Relaxed structures: CdS0.1875Se0.8125/In0.8125Ga0.1875P0.75Sb0.25 on GaSb(110)

Each layer is strained to the substrate's lattice, and an alloy is one quasirandom cell.

Bulk In0.8125Ga0.1875P0.75Sb0.25, strained in its (110) plane (3 Ga, 13 In, 12 P and 4 Sb atoms), relaxed in r2SCAN+rVV10:
32
Lattice="8.6394 0 0 0 12.218 0 0 0 8.3038" pbc="T T T"
In 4.327 5.979 0.924
P 2.093 4.593 1.018
P 6.557 4.58 1.011
In 0.009 6.156 1.03
P 2.075 10.638 1.013
P 6.572 10.629 1.016
In 4.31 11.905 1.041
In 0.023 12.187 1.016
In 6.629 2.997 3.037
Sb 4.313 7.726 3.098
P 0.027 1.417 3.186
Sb 4.291 1.458 3.171
In 2.002 3.125 3.157
P 0.038 7.63 3.203
In 6.662 9.248 3.182
In 2.004 9.283 3.161
Ga 0.006 0.03 5.207
P 1.964 4.725 5.21
Sb 6.61 4.734 5.201
Ga 0.112 6.282 5.195
P 2.106 10.839 5.218
P 6.543 10.838 5.217
Ga 4.323 12.021 5.193
In 4.154 6.098 5.315
P 0.029 1.416 7.187
Sb 4.291 1.46 7.213
In 1.979 3.1 7.222
P 0.03 7.633 7.175
In 6.524 9.136 7.205
In 2.125 9.165 7.226
In 6.649 2.971 7.328
P 4.301 7.705 7.288

A superlattice of the two layers (32 Cd, 6 Ga, 26 In, 24 P, 6 S, 8 Sb and 26 Se atoms), relaxed in r2SCAN:
128
Lattice="8.6394 0 0 0 12.218 0 0 0 33.6481" pbc="T T T"
Cd 4.251 6.091 0.907
Cd 0.053 6.192 0.871
Cd 0.011 0.043 0.961
S 2.105 4.557 0.983
Se 6.519 4.57 1.085
Se 2.084 10.564 1.117
Se 6.552 10.563 1.059
Cd 4.311 12.024 1.201
Cd 2.096 2.972 3.05
S 0.014 1.46 3.11
S 0.003 7.469 3.128
Se 4.305 1.479 3.248
Cd 6.544 2.912 3.175
Se 4.319 7.501 3.172
Cd 2.087 8.929 3.214
Cd 6.555 8.943 3.177
Cd 0.005 6.032 5.235
Cd 0.007 12.187 5.204
Se 2.137 4.462 5.255
Se 6.502 4.479 5.302
Cd 4.315 5.966 5.313
Se 2.134 10.594 5.274
Se 6.506 10.595 5.263
Cd 4.314 12.102 5.356
Se 0.016 1.429 7.428
Se 0.008 7.507 7.441
Cd 2.147 9.066 7.436
Cd 6.492 9.053 7.432
Se 4.303 1.452 7.486
Cd 6.492 2.949 7.456
Cd 2.144 3.012 7.481
Se 4.311 7.523 7.454
S 2.132 4.478 9.584
Se 6.503 4.494 9.598
Cd 4.255 5.919 9.575
Cd 0.061 5.998 9.63
Se 2.134 10.584 9.6
Se 6.507 10.579 9.596
Cd 4.321 12.073 9.598
Cd 0 12.157 9.624
Cd 2.093 2.944 11.642
S 0.018 1.43 11.705
Se 4.303 1.456 11.697
Cd 6.546 2.876 11.692
S 0.013 7.502 11.711
Se 4.312 7.527 11.68
Cd 2.096 8.989 11.715
Cd 6.548 8.968 11.706
Se 2.141 4.456 13.826
Se 6.502 4.473 13.8
Cd 0.007 6.026 13.801
Cd 4.317 5.966 13.802
Se 2.141 10.561 13.841
Se 6.504 10.561 13.833
Cd 0.007 12.137 13.78
Cd 4.319 12.072 13.793
Se 4.325 1.462 15.928
Se 0.001 1.475 15.967
Se 4.332 7.532 15.962
Se 8.634 7.539 16.01
Cd 2.15 3.071 16.115
Cd 6.494 3.075 16.055
Cd 2.15 9.123 16.097
Cd 6.498 9.163 16.12
P 2.105 10.76 18.026
In 4.314 12.064 18.041
P 2.112 4.623 18.132
P 6.543 4.618 18.059
In 4.332 5.939 18.119
P 6.542 10.761 18.09
In 0.016 -0.001 18.176
In 0.005 6.106 18.259
In 6.634 3.077 20.098
Sb 4.309 7.851 20.135
Sb 4.289 1.564 20.21
In 2.016 9.426 20.186
In 6.65 9.374 20.24
P 0.033 1.514 20.284
In 2.004 3.215 20.27
P 0.044 7.76 20.276
Sb 6.614 4.85 22.241
Ga 4.323 12.107 22.228
Ga 0.005 0.13 22.288
P 1.962 4.845 22.293
Ga 0.114 6.408 22.268
P 2.106 10.936 22.278
P 6.543 10.937 22.291
In 4.154 6.215 22.356
P 0.027 1.532 24.249
Sb 4.292 1.569 24.239
P 0.028 7.749 24.243
In 1.984 3.209 24.291
P 4.303 7.808 24.341
In 6.519 9.243 24.271
In 2.131 9.271 24.285
In 6.645 3.088 24.369
In 4.33 6.089 26.285
In 0.019 0.08 26.372
P 2.097 4.702 26.383
P 6.553 4.684 26.37
In 0.006 6.253 26.378
P 6.564 10.75 26.37
P 2.081 10.76 26.363
In 4.31 12.041 26.399
In 6.625 3.118 28.41
P 0.022 1.534 28.53
In 2.008 3.227 28.509
P 0.033 7.742 28.53
Sb 4.314 7.824 28.464
In 2.01 9.388 28.498
In 6.653 9.362 28.523
Sb 4.296 1.568 28.554
Ga 0.007 0.155 30.546
Ga 0.115 6.404 30.521
P 2.107 10.967 30.543
P 1.964 4.842 30.554
Sb 6.61 4.852 30.583
P 6.538 10.958 30.557
Ga 4.318 12.145 30.594
In 4.151 6.208 30.696
In 6.503 9.16 32.428
P 0.043 1.493 32.523
In 2 3.146 32.485
P 0.041 7.74 32.476
In 2.138 9.239 32.46
In 6.623 2.968 32.602
Sb 4.267 1.499 32.68
P 4.283 7.817 32.66
